Relaxed surfaces of Pd4MnB (Cmmm)

Miller indices refer to the conventional cell with roughly a = 4.1 Å, b = 20.3 Å, c = 4.1 Å. A slab's termination, or an adsorbate's site, needn't be the most stable one. Unless it was free, the lattice is the bulk crystal's, which may come from another functional.

A (010) slab (4 B, 4 Mn and 16 Pd atoms), relaxed in r2SCAN:
24
Lattice="4.1804 0 0 0 4.1725 0 0 0 31.8659" pbc="T T F"
B 2.09 2.086 7.231
Pd 2.09 0 7.45
Pd 0 2.086 7.454
Mn 0 0 9.28
Pd 2.09 2.086 9.296
Pd 2.09 0 11.052
Pd 0 2.086 11.055
Mn 0 0 12.84
Pd 2.09 2.086 12.802
Pd 0 2.086 14.725
B 2.09 2.086 14.78
Pd 2.09 0 14.951
Pd 2.09 2.086 16.915
Pd 0 0 17.142
B 2.09 0 17.087
Mn 0 2.086 19.026
Pd 2.09 0 19.064
Pd 0 0 20.811
Pd 2.09 2.086 20.814
Pd 2.09 0 22.57
Mn 0 2.086 22.586
Pd 0 0 24.412
Pd 2.09 2.086 24.417
B 2.09 0 24.636
